Relaxed surfaces of Mo2C (P-31m)

Miller indices refer to the conventional cell with roughly a = 5.2 Å, c = 4.8 Å. A slab's termination, or an adsorbate's site, needn't be the most stable one. Unless it was free, the lattice is the bulk crystal's, which may come from another functional.

A (11-21) slab with Mo2 beyond the crystal's formula (14 C and 30 Mo atoms), relaxed in r2SCAN:
44
Lattice="7.0572 0 0 1.2788 6.9404 0 0 0 24.0988" pbc="T T F"
C 5.452 0.655 7.265
C 1.632 5.243 7.265
Mo 3.408 0.661 7.504
Mo 1.267 3.232 7.504
Mo 6.532 5.439 7.553
Mo 5.704 2.707 7.73
Mo 3.695 5.12 7.73
Mo 0.377 0.314 7.769
C 1.908 1.588 8.535
Mo 5.285 0.47 9.541
Mo 1.42 5.112 9.541
Mo 3.337 2.778 9.59
C 5.442 2.579 9.73
C 3.522 4.885 9.73
Mo 2.369 0.047 9.938
Mo 0.475 2.321 9.938
Mo 5.626 4.684 9.978
C 7.061 5.879 10.91
Mo 5.286 2.427 11.842
Mo 3.345 4.759 11.842
Mo 0.157 0.13 11.91
C 7.379 2.23 12.049
C 3.53 6.853 12.049
Mo 2.417 2.012 12.189
Mo 7.564 4.324 12.257
Mo 5.624 6.656 12.257
C 3.849 3.204 13.189
Mo 5.283 4.399 14.121
Mo 7.262 2.096 14.161
Mo 3.377 6.762 14.161
C 7.387 4.198 14.368
C 5.467 6.504 14.368
Mo 7.572 6.305 14.509
Mo 4.346 1.673 14.558
Mo 2.432 3.971 14.558
C 0.666 0.554 15.563
Mo 2.197 1.829 16.329
Mo 7.214 3.963 16.369
Mo 5.205 6.377 16.369
Mo 4.377 3.644 16.545
Mo 6.223 1.482 16.594
Mo 2.585 5.852 16.594
C 4.178 1.488 16.834
C 2.22 3.84 16.834

A (11-21) slab (30 C and 60 Mo atoms), relaxed in r2SCAN:
90
Lattice="7.0572 0 0 -2.5575 13.8808 0 0 0 26.0104" pbc="T T F"
C -2.533 13.864 7.557
C 0.327 3.649 8.227
C 2.306 5.953 8.211
C -0.921 10.498 8.204
C 1 12.883 8.225
Mo -1.119 12.651 8.377
Mo 3.196 1.041 8.515
Mo 5.332 3.63 8.46
Mo 0.156 5.772 8.496
Mo 1.959 7.964 8.458
Mo 4.081 10.494 8.497
Mo 0.554 1.575 8.613
Mo 3.068 13.034 8.618
Mo 2.32 3.945 8.718
Mo 4.366 6.071 8.689
Mo -0.666 8.468 8.691
Mo 1.069 10.857 8.702
C 3.846 2.692 9.51
C 2.57 9.598 9.521
Mo 0.151 3.8 10.494
Mo 2.069 6.102 10.489
Mo -1.097 10.736 10.476
Mo 0.801 13.021 10.483
Mo 5.267 1.48 10.561
Mo 3.995 8.432 10.553
C 0.298 1.697 10.691
C 4.171 6.328 10.687
C -0.96 8.629 10.685
C 2.892 13.268 10.691
Mo 2.382 1.957 10.901
Mo 4.285 4.227 10.901
Mo 1.129 8.906 10.896
Mo 3.002 11.17 10.899
Mo -2.057 13.467 10.918
Mo -0.785 6.524 10.958
C -0.613 12.262 11.841
C 0.661 5.323 11.858
Mo 0.151 1.807 12.813
Mo 4.006 6.453 12.801
Mo -1.11 8.764 12.797
Mo 2.764 13.399 12.812
Mo 2.071 4.141 12.879
Mo 0.811 11.089 12.863
C 2.241 2.044 13.008
C 4.167 4.357 13.01
C 0.98 8.985 13.001
C 2.906 11.298 13.002
Mo 4.336 2.252 13.147
Mo 3.077 9.201 13.131
Mo -0.8 4.578 13.213
Mo 1.141 6.888 13.209
Mo -2.062 11.535 13.198
Mo -0.175 13.824 13.199
C 5.76 1.08 14.169
C 4.486 8.019 14.152
Mo 2.145 2.171 15.111
Mo 4.019 4.436 15.115
Mo -1.125 6.818 15.052
Mo 0.862 9.114 15.11
Mo 2.765 11.385 15.109
Mo -2.411 13.756 15.092
C 2.256 0.074 15.319
C 6.107 4.713 15.325
C 0.976 7.014 15.324
C 4.849 11.645 15.319
Mo -0.12 11.862 15.449
Mo 4.346 0.321 15.528
Mo 6.244 2.606 15.535
Mo 1.152 4.909 15.458
Mo 3.078 7.24 15.521
Mo 4.996 9.542 15.516
C 2.578 3.744 16.49
C 1.301 10.65 16.5
Mo 4.078 2.485 17.308
Mo 5.814 4.873 17.319
Mo 0.781 7.271 17.322
Mo 2.828 9.396 17.293
Mo 2.079 0.308 17.393
Mo 4.593 11.767 17.397
Mo 1.066 2.848 17.514
Mo 4.992 7.57 17.515
Mo 1.951 12.3 17.495
Mo 6.266 0.691 17.633
Mo 3.188 5.378 17.553
Mo -0.185 9.712 17.55
C 4.147 0.458 17.786
C 6.068 2.844 17.807
C 2.841 7.388 17.799
C 4.82 9.692 17.783
C -1.935 13.359 18.454

A (11-21) slab with C beyond the crystal's formula (16 C and 30 Mo atoms), relaxed in r2SCAN:
46
Lattice="7.0572 0 0 1.2788 6.9404 0 0 0 26.0104" pbc="T T F"
C 0.032 0.027 7.558
C 3.582 1.001 8.225
C 1.633 3.341 8.225
Mo 1.468 1.222 8.381
Mo 6.619 3.386 8.491
Mo 4.53 5.896 8.491
Mo 5.651 0.882 8.613
Mo 1.891 5.398 8.613
Mo 3.636 3.028 8.7
C 5.128 4.27 9.558
Mo 3.366 0.86 10.481
Mo 1.455 3.154 10.481
Mo 6.555 5.458 10.565
C 5.453 0.608 10.685
C 1.586 5.253 10.685
Mo 0.505 0.42 10.923
Mo 5.561 2.706 10.91
Mo 3.669 4.978 10.91
C 1.951 1.624 11.84
Mo 5.316 0.481 12.812
Mo 1.436 5.141 12.812
Mo 3.357 2.795 12.868
C 5.456 2.582 13.005
C 3.527 4.898 13.005
Mo 5.626 4.684 13.142
Mo 2.389 0.058 13.198
Mo 0.49 2.339 13.198
C 7.032 5.855 14.17
Mo 0.143 0.119 15.088
Mo 5.314 2.501 15.101
Mo 3.422 4.773 15.101
C 7.397 2.227 15.325
C 3.53 6.871 15.325
Mo 2.428 2.022 15.446
Mo 7.528 4.325 15.529
Mo 5.618 6.62 15.529
C 3.855 3.21 16.452
Mo 5.347 4.452 17.31
Mo 7.092 2.081 17.397
Mo 3.332 6.598 17.397
Mo 4.454 1.583 17.519
Mo 2.364 4.093 17.519
Mo 7.515 6.257 17.629
C 7.35 4.138 17.785
C 5.401 6.479 17.785
C 0.615 0.512 18.453

A (11-21) slab with Mo8 beyond the crystal's formula (26 C and 60 Mo atoms), relaxed in r2SCAN:
86
Lattice="7.0572 0 0 -2.5575 13.8808 0 0 0 24.0988" pbc="T T F"
C 0.279 1.674 7.282
C 4.198 6.349 7.278
C -0.933 8.77 7.357
C 2.756 13.237 7.361
Mo -0.029 3.699 7.499
Mo 2.154 6.303 7.509
Mo 5.174 1.481 7.572
Mo 4.008 8.512 7.583
Mo -1.167 10.841 7.648
Mo 0.678 13.081 7.638
Mo 2.339 1.811 7.729
Mo 4.435 4.274 7.716
Mo 1.139 8.791 7.747
Mo -0.877 6.679 7.792
Mo 3.078 11.207 7.76
Mo -2.242 13.55 7.797
C 0.639 5.354 8.514
Mo 4.01 6.466 9.544
Mo 0.122 1.844 9.554
Mo 2.067 4.145 9.567
Mo -1.093 8.727 9.603
Mo 0.786 11.107 9.586
Mo 2.767 13.397 9.621
C 2.234 2.021 9.72
C 4.169 4.35 9.712
C 0.999 8.991 9.74
C 2.922 11.289 9.751
Mo 4.336 2.242 9.916
Mo -0.796 4.624 9.926
Mo 1.119 6.881 9.936
Mo -2.035 11.508 9.894
Mo -0.143 13.796 9.894
Mo 3.094 9.194 9.963
C 4.496 8.003 10.944
C 5.759 1.091 10.955
Mo 2.025 2.176 11.827
Mo 4.021 4.537 11.826
Mo 0.768 9.113 11.84
Mo 2.722 11.485 11.847
Mo -1.093 6.796 11.885
Mo -2.401 13.741 11.909
C 2.243 0.089 12.035
C 4.821 11.657 12.031
C 6.109 4.709 12.063
C 0.974 7.022 12.068
Mo 1.138 4.937 12.189
Mo -0.17 11.883 12.213
Mo 4.331 0.261 12.273
Mo 6.327 2.622 12.272
Mo 3.073 7.194 12.252
Mo 5.026 9.566 12.259
C 2.593 3.707 13.144
C 1.298 10.675 13.155
Mo 2.7 9.485 14.136
Mo 2.09 0.174 14.172
Mo 4.016 2.556 14.183
Mo 5.937 4.883 14.205
Mo 0.772 7.17 14.205
Mo 4.675 11.798 14.163
C 2.872 7.39 14.348
C 4.183 0.448 14.387
C 6.118 2.776 14.379
C 4.795 9.688 14.359
Mo 6.285 0.653 14.532
Mo 1.172 2.954 14.545
Mo 3.028 5.281 14.478
Mo 5.008 7.571 14.513
Mo -0.169 9.952 14.495
Mo 1.785 12.213 14.555
C -1.901 13.324 15.585
Mo 0.979 5.128 16.302
Mo 2.716 7.472 16.339
Mo -0.385 11.999 16.307
Mo 3.917 0.524 16.383
Mo 6.013 2.987 16.37
Mo 4.655 9.888 16.352
Mo 3.178 3.317 16.527
Mo 5.117 5.597 16.461
Mo -0.096 7.838 16.451
Mo 1.787 10.167 16.516
Mo 1.324 1.098 16.6
Mo 3.641 12.375 16.59
C 3.038 5.441 16.738
C -0.33 9.908 16.742
C 1.016 3.124 16.817
C 1.597 12.33 16.821

A (11-21) slab with Mo8 beyond the crystal's formula (26 C and 60 Mo atoms), relaxed in r2SCAN:
86
Lattice="7.0572 0 0 -2.5575 13.8808 0 0 0 24.0988" pbc="T T F"
C 0.338 1.702 7.276
C -1 8.599 7.257
C 2.89 13.241 7.266
Mo -0.028 3.721 7.51
Mo -1.282 10.646 7.518
Mo 0.851 13.222 7.512
Mo 5.246 1.513 7.574
Mo 2.324 6.401 7.556
Mo 3.908 8.57 7.553
Mo 2.394 1.818 7.742
Mo 4.449 4.107 7.726
Mo 1.069 8.776 7.746
Mo 3.138 11.195 7.743
Mo -2.184 13.568 7.776
Mo -0.928 6.624 7.851
C 0.722 5.398 8.439
C -0.651 12.297 8.546
Mo 4.044 6.471 9.526
Mo 0.135 1.831 9.558
Mo 2.077 4.165 9.578
Mo -1.148 8.806 9.556
Mo 0.787 11.107 9.586
Mo 2.72 13.406 9.561
C 2.236 2.058 9.739
C 4.183 4.363 9.717
C 0.952 9.002 9.745
C 2.884 11.295 9.752
Mo -0.776 4.601 9.912
Mo 1.111 6.897 9.91
Mo 3.059 9.187 9.941
Mo -2.084 11.555 9.943
Mo -0.189 13.838 9.949
Mo 4.345 2.264 9.989
C 5.776 1.053 10.922
C 4.497 8.007 10.918
Mo 2.068 2.186 11.845
Mo 4.023 4.507 11.837
Mo 0.757 9.12 11.85
Mo -1.114 6.801 11.91
Mo 2.728 11.471 11.856
Mo -2.407 13.748 11.937
C 6.115 4.712 12.03
C 0.975 7.027 12.031
C 2.237 0.086 12.069
C 4.82 11.651 12.068
Mo 1.144 4.931 12.161
Mo 3.067 7.207 12.242
Mo 5.038 9.559 12.249
Mo -0.149 11.877 12.188
Mo 4.329 0.291 12.262
Mo 6.284 2.612 12.254
C 2.576 3.745 13.177
C 1.297 10.671 13.18
Mo 4.007 2.533 14.11
Mo 5.983 4.841 14.15
Mo 2.071 0.196 14.187
Mo 0.821 7.123 14.156
Mo 2.735 9.491 14.158
Mo 4.683 11.782 14.189
C 2.911 7.383 14.347
C 4.169 0.434 14.382
C 6.116 2.74 14.36
C 4.842 9.676 14.354
Mo 6.275 0.633 14.521
Mo 1.16 2.967 14.541
Mo 3.075 5.272 14.537
Mo 5.007 7.571 14.513
Mo -0.115 9.873 14.543
Mo 1.75 12.208 14.573
C -0.611 6.382 15.553
C -1.984 13.28 15.66
Mo -0.335 12.054 16.248
Mo 0.921 5.11 16.323
Mo 3.903 0.691 16.373
Mo 5.958 2.98 16.357
Mo 2.656 7.483 16.356
Mo 4.725 9.902 16.353
Mo 3.106 3.285 16.525
Mo 1.886 10.108 16.545
Mo 3.471 12.278 16.543
Mo 1.322 1.077 16.589
Mo 4.943 5.457 16.587
Mo 0.02 8.032 16.581
C 0.957 3.096 16.823
C 2.904 5.438 16.833
C -0.263 10.079 16.842

A (11-21) slab with Mo2 beyond the crystal's formula (28 C and 58 Mo atoms), relaxed in r2SCAN:
86
Lattice="7.0572 0 0 -2.5575 13.8808 0 0 0 24.0988" pbc="T T F"
C 0.345 1.696 7.297
C -0.973 8.602 7.251
C 2.881 13.246 7.279
C 4.217 6.291 7.467
Mo -1.344 10.622 7.544
Mo 0.835 13.172 7.524
Mo 5.245 1.495 7.562
Mo 0.009 3.738 7.55
Mo 3.946 8.34 7.567
Mo 2.418 1.791 7.744
Mo 4.456 4.268 7.737
Mo 1.076 9.184 7.711
Mo 3.083 11.194 7.734
Mo -0.821 6.614 7.807
Mo -2.191 13.557 7.78
C 0.772 5.4 8.45
C -0.682 12.276 8.563
Mo -1.139 8.732 9.527
Mo 0.142 1.819 9.562
Mo 2.057 4.17 9.59
Mo 4.069 6.448 9.607
Mo 0.786 11.115 9.611
Mo 2.719 13.408 9.551
C 2.256 2.046 9.73
C 4.157 4.36 9.736
C 0.967 8.98 9.698
C 2.887 11.299 9.737
Mo -0.798 4.591 9.921
Mo 1.137 6.872 9.886
Mo 3.068 9.169 9.944
Mo 4.35 2.258 9.972
Mo -2.098 11.552 9.98
Mo -0.212 13.821 9.95
C 5.782 1.061 10.926
C 4.495 8.025 10.936
Mo 2.061 2.18 11.833
Mo -1.097 6.802 11.845
Mo 0.765 9.135 11.809
Mo 2.722 11.43 11.839
Mo 4.028 4.526 11.853
C 6.125 4.709 12.033
C 0.999 7.028 11.985
Mo -2.413 13.747 11.953
C 2.227 0.088 12.066
Mo 1.15 4.932 12.146
C 4.795 11.651 12.114
Mo 4.324 0.272 12.245
Mo 6.291 2.618 12.265
Mo 3.072 7.249 12.26
Mo 5.029 9.544 12.29
Mo -0.166 11.877 12.253
C 2.57 3.737 13.173
C 1.299 10.654 13.163
Mo 4.002 2.54 14.127
Mo 6.007 4.857 14.149
Mo 0.835 7.127 14.119
Mo 2.093 0.206 14.178
Mo 2.727 9.509 14.155
Mo 4.657 11.807 14.213
C 4.195 0.438 14.363
C 6.096 2.752 14.368
C 2.907 7.38 14.362
C 4.827 9.698 14.401
Mo 6.295 0.628 14.509
Mo 1.153 2.979 14.537
Mo 3.076 5.271 14.547
Mo 5.008 7.563 14.488
Mo 1.725 12.23 14.492
Mo -0.124 9.947 14.572
C -0.581 6.402 15.536
C -2.035 13.279 15.649
Mo 0.929 5.121 16.319
Mo -0.442 12.064 16.291
Mo 3.896 0.529 16.362
Mo 5.934 3.007 16.355
Mo 2.711 7.484 16.365
Mo 4.718 9.495 16.388
Mo 1.286 1.06 16.549
Mo 3.107 3.303 16.537
Mo 1.848 10.339 16.531
Mo 4.959 5.506 16.574
Mo 0.081 8.056 16.555
C 1.577 12.388 16.632
C 0.949 3.101 16.802
C 2.913 5.432 16.82
C -0.29 10.077 16.848

A (11-21) slab (24 C and 48 Mo atoms), relaxed in r2SCAN:
72
Lattice="7.0572 0 0 -2.5575 13.8808 0 0 0 23.7243" pbc="T T F"
C 7.056 0.001 7.553
C 2.285 5.97 8.242
C -0.94 10.51 8.191
C 0.982 12.891 8.219
C 0.312 3.664 8.258
Mo -1.132 12.658 8.355
Mo 3.197 1.06 8.503
Mo 5.31 3.635 8.475
Mo 0.141 5.788 8.502
Mo 1.95 7.988 8.473
Mo 4.058 10.482 8.49
Mo 0.588 1.585 8.593
Mo 3.056 13.01 8.587
Mo 2.309 3.96 8.734
Mo 4.356 6.06 8.683
Mo -0.663 8.479 8.674
Mo 1.046 10.862 8.702
C 3.832 2.698 9.543
C 2.546 9.617 9.556
Mo 0.156 3.779 10.528
Mo 2.083 6.104 10.526
Mo -1.116 10.728 10.474
Mo 0.814 13.04 10.483
Mo 5.257 1.497 10.58
C 0.314 1.676 10.646
Mo 3.981 8.436 10.57
C 2.911 13.262 10.638
C 4.196 6.321 10.666
C -0.955 8.609 10.653
Mo 2.403 1.959 10.943
Mo 4.275 4.213 10.944
Mo -0.766 6.513 10.91
Mo 1.128 8.902 10.936
Mo 3.018 11.166 10.932
Mo -2.05 13.456 10.851
C -0.64 12.281 11.833
C 0.656 5.333 11.891
Mo 0.171 1.774 12.781
Mo 4.055 6.448 12.792
Mo -1.112 8.712 12.789
Mo 0.782 11.101 12.814
Mo 2.798 13.401 12.78
Mo 2.066 4.158 12.873
C 2.259 2.057 13.078
Mo 4.374 2.236 13.144
C 4.162 4.352 13.086
C 0.971 9.005 13.071
C 2.877 11.293 13.058
Mo -0.798 4.574 13.241
Mo 3.093 9.178 13.155
Mo -2.067 11.509 13.198
Mo -0.14 13.835 13.196
Mo 1.132 6.885 13.251
C 5.799 1.035 14.182
C 4.527 7.996 14.168
Mo -1.03 6.752 15.022
Mo 2.717 11.554 15.042
Mo -2.293 13.654 14.991
Mo 1.986 2.148 15.131
Mo 4.017 4.603 15.138
Mo 0.679 9.135 15.05
Mo 4.321 0.098 15.249
Mo 6.433 2.673 15.221
Mo 3.015 7.132 15.234
Mo -0.125 11.826 15.222
Mo 5.123 9.626 15.251
Mo 1.148 4.956 15.369
C 2.261 0.069 15.466
C 6.091 4.723 15.505
C 0.956 7.104 15.533
C 4.788 11.644 15.482
C 2.575 3.732 16.171

A (11-21) slab with N added as an adsorbate (24 C, 48 Mo and 1 N atoms), relaxed in r2SCAN with the first 47 atoms held:
73
Lattice="7.0572 0 0 -2.5575 13.8808 0 0 0 23.7243" pbc="T T F"
C 7.056 0.001 6.303
C -0.94 10.51 6.941
C 0.312 3.664 7.008
C 2.285 5.97 6.992
C 0.982 12.891 6.969
Mo -1.132 12.658 7.105
Mo 5.31 3.635 7.225
Mo 1.95 7.988 7.223
Mo 4.058 10.482 7.24
Mo 3.197 1.06 7.253
Mo 0.588 1.585 7.343
Mo 0.141 5.788 7.252
Mo 3.056 13.01 7.337
Mo 4.356 6.06 7.433
Mo -0.663 8.479 7.424
Mo 2.309 3.96 7.484
Mo 1.046 10.862 7.452
C 3.832 2.698 8.293
C 2.546 9.617 8.306
Mo -1.116 10.728 9.224
Mo 0.814 13.04 9.233
Mo 5.257 1.497 9.33
Mo 0.156 3.779 9.278
Mo 2.083 6.104 9.276
Mo 3.981 8.436 9.32
C 0.314 1.676 9.396
C 4.196 6.321 9.416
C -0.955 8.609 9.403
C 2.911 13.262 9.388
Mo -2.05 13.456 9.601
Mo 2.403 1.959 9.693
Mo 4.275 4.213 9.694
Mo -0.766 6.513 9.66
Mo 1.128 8.902 9.686
Mo 3.018 11.166 9.682
C 0.656 5.333 10.641
C -0.64 12.281 10.583
Mo 0.171 1.774 11.531
Mo 4.055 6.448 11.542
Mo -1.112 8.712 11.539
Mo 2.798 13.401 11.53
Mo 2.066 4.158 11.623
Mo 0.782 11.101 11.564
C 2.259 2.057 11.828
C 4.162 4.352 11.836
C 0.971 9.005 11.821
C 2.877 11.293 11.808
Mo 4.363 2.238 11.897
Mo 3.096 9.183 11.891
Mo -0.798 4.583 11.997
Mo 1.138 6.899 11.996
Mo -2.076 11.524 11.957
Mo -0.161 13.832 11.961
C 5.794 1.062 12.899
C 4.517 7.984 12.9
Mo -1.047 6.756 13.782
Mo -2.34 13.694 13.764
Mo 1.947 2.178 13.88
Mo 3.993 4.629 13.892
Mo 0.666 9.133 13.864
Mo 2.694 11.572 13.85
Mo 4.301 0.185 13.972
Mo 6.386 2.679 13.988
Mo 3.03 7.126 13.992
Mo 5.092 9.611 13.976
Mo 1.122 4.954 14.123
Mo -0.162 11.877 14.059
C 2.225 0.109 14.217
C 0.951 7.084 14.25
C 4.773 11.666 14.202
C 6.068 4.732 14.263
C 2.56 3.742 14.927
N 1.28 10.693 14.86

A (11-21) slab with N added as an adsorbate (24 C, 48 Mo and 1 N atoms), relaxed in r2SCAN with the first 47 atoms held:
73
Lattice="7.0572 0 0 -2.5575 13.8808 0 0 0 23.7243" pbc="T T F"
C 7.056 0.001 6.303
C -0.94 10.51 6.941
C 0.312 3.664 7.008
C 2.285 5.97 6.992
C 0.982 12.891 6.969
Mo -1.132 12.658 7.105
Mo 5.31 3.635 7.225
Mo 1.95 7.988 7.223
Mo 4.058 10.482 7.24
Mo 3.197 1.06 7.253
Mo 0.588 1.585 7.343
Mo 0.141 5.788 7.252
Mo 3.056 13.01 7.337
Mo 4.356 6.06 7.433
Mo -0.663 8.479 7.424
Mo 2.309 3.96 7.484
Mo 1.046 10.862 7.452
C 3.832 2.698 8.293
C 2.546 9.617 8.306
Mo -1.116 10.728 9.224
Mo 0.814 13.04 9.233
Mo 5.257 1.497 9.33
Mo 0.156 3.779 9.278
Mo 2.083 6.104 9.276
Mo 3.981 8.436 9.32
C 0.314 1.676 9.396
C 4.196 6.321 9.416
C -0.955 8.609 9.403
C 2.911 13.262 9.388
Mo -2.05 13.456 9.601
Mo 2.403 1.959 9.693
Mo 4.275 4.213 9.694
Mo -0.766 6.513 9.66
Mo 1.128 8.902 9.686
Mo 3.018 11.166 9.682
C 0.656 5.333 10.641
C -0.64 12.281 10.583
Mo 0.171 1.774 11.531
Mo 4.055 6.448 11.542
Mo -1.112 8.712 11.539
Mo 2.798 13.401 11.53
Mo 2.066 4.158 11.623
Mo 0.782 11.101 11.564
C 2.259 2.057 11.828
C 4.162 4.352 11.836
C 0.971 9.005 11.821
C 2.877 11.293 11.808
Mo 4.372 2.236 11.905
Mo -2.079 11.523 11.916
Mo -0.144 13.831 11.945
Mo -0.794 4.581 11.993
Mo 1.115 6.889 11.983
Mo 3.1 9.176 11.968
C 5.801 1.037 12.932
C 4.573 7.957 12.859
Mo -2.291 13.653 13.729
Mo -1.03 6.769 13.806
Mo 0.861 9.138 13.83
Mo 2.758 11.432 13.813
Mo 1.988 2.157 13.882
Mo 4.016 4.591 13.884
Mo 4.323 0.105 13.997
Mo 6.408 2.678 13.972
Mo 3.022 7.284 14.042
Mo -0.1 11.799 13.952
Mo 1.141 4.939 14.109
Mo 4.926 9.593 14.07
C 4.871 11.653 14.143
C 2.271 0.065 14.2
C 6.086 4.731 14.246
C 0.956 7.028 14.226
N 2.807 9.426 14.423
C 2.584 3.746 14.924

A (11-21) slab with O added as an adsorbate (24 C, 48 Mo and 1 O atoms), relaxed in r2SCAN with the first 47 atoms held:
73
Lattice="7.0572 0 0 -2.5575 13.8808 0 0 0 23.7243" pbc="T T F"
C 7.056 0.001 6.303
C -0.94 10.51 6.941
C 0.312 3.664 7.008
C 2.285 5.97 6.992
C 0.982 12.891 6.969
Mo -1.132 12.658 7.105
Mo 5.31 3.635 7.225
Mo 1.95 7.988 7.223
Mo 4.058 10.482 7.24
Mo 3.197 1.06 7.253
Mo 0.588 1.585 7.343
Mo 0.141 5.788 7.252
Mo 3.056 13.01 7.337
Mo 4.356 6.06 7.433
Mo -0.663 8.479 7.424
Mo 2.309 3.96 7.484
Mo 1.046 10.862 7.452
C 3.832 2.698 8.293
C 2.546 9.617 8.306
Mo -1.116 10.728 9.224
Mo 0.814 13.04 9.233
Mo 5.257 1.497 9.33
Mo 0.156 3.779 9.278
Mo 2.083 6.104 9.276
Mo 3.981 8.436 9.32
C 0.314 1.676 9.396
C 4.196 6.321 9.416
C -0.955 8.609 9.403
C 2.911 13.262 9.388
Mo -2.05 13.456 9.601
Mo 2.403 1.959 9.693
Mo 4.275 4.213 9.694
Mo -0.766 6.513 9.66
Mo 1.128 8.902 9.686
Mo 3.018 11.166 9.682
C 0.656 5.333 10.641
C -0.64 12.281 10.583
Mo 0.171 1.774 11.531
Mo 4.055 6.448 11.542
Mo -1.112 8.712 11.539
Mo 2.798 13.401 11.53
Mo 2.066 4.158 11.623
Mo 0.782 11.101 11.564
C 2.259 2.057 11.828
C 4.162 4.352 11.836
C 0.971 9.005 11.821
C 2.877 11.293 11.808
Mo 4.362 2.239 11.894
Mo 3.102 9.178 11.888
Mo -0.798 4.582 11.994
Mo 1.143 6.896 11.994
Mo -2.067 11.511 11.959
Mo -0.154 13.83 11.966
C 5.786 1.064 12.906
C 4.518 7.989 12.901
Mo -1.043 6.762 13.774
Mo 0.656 9.126 13.833
Mo 2.701 11.583 13.821
Mo -2.347 13.69 13.757
Mo 1.951 2.172 13.88
Mo 4.001 4.624 13.889
Mo 4.293 0.181 13.976
Mo 6.393 2.683 13.983
Mo 3.033 7.131 13.991
Mo 5.088 9.611 13.982
Mo -0.175 11.871 14.043
Mo 1.132 4.964 14.118
C 2.22 0.1 14.213
C 4.756 11.663 14.2
C 6.075 4.736 14.258
C 0.954 7.106 14.25
C 2.558 3.744 14.921
O 1.271 10.703 14.926
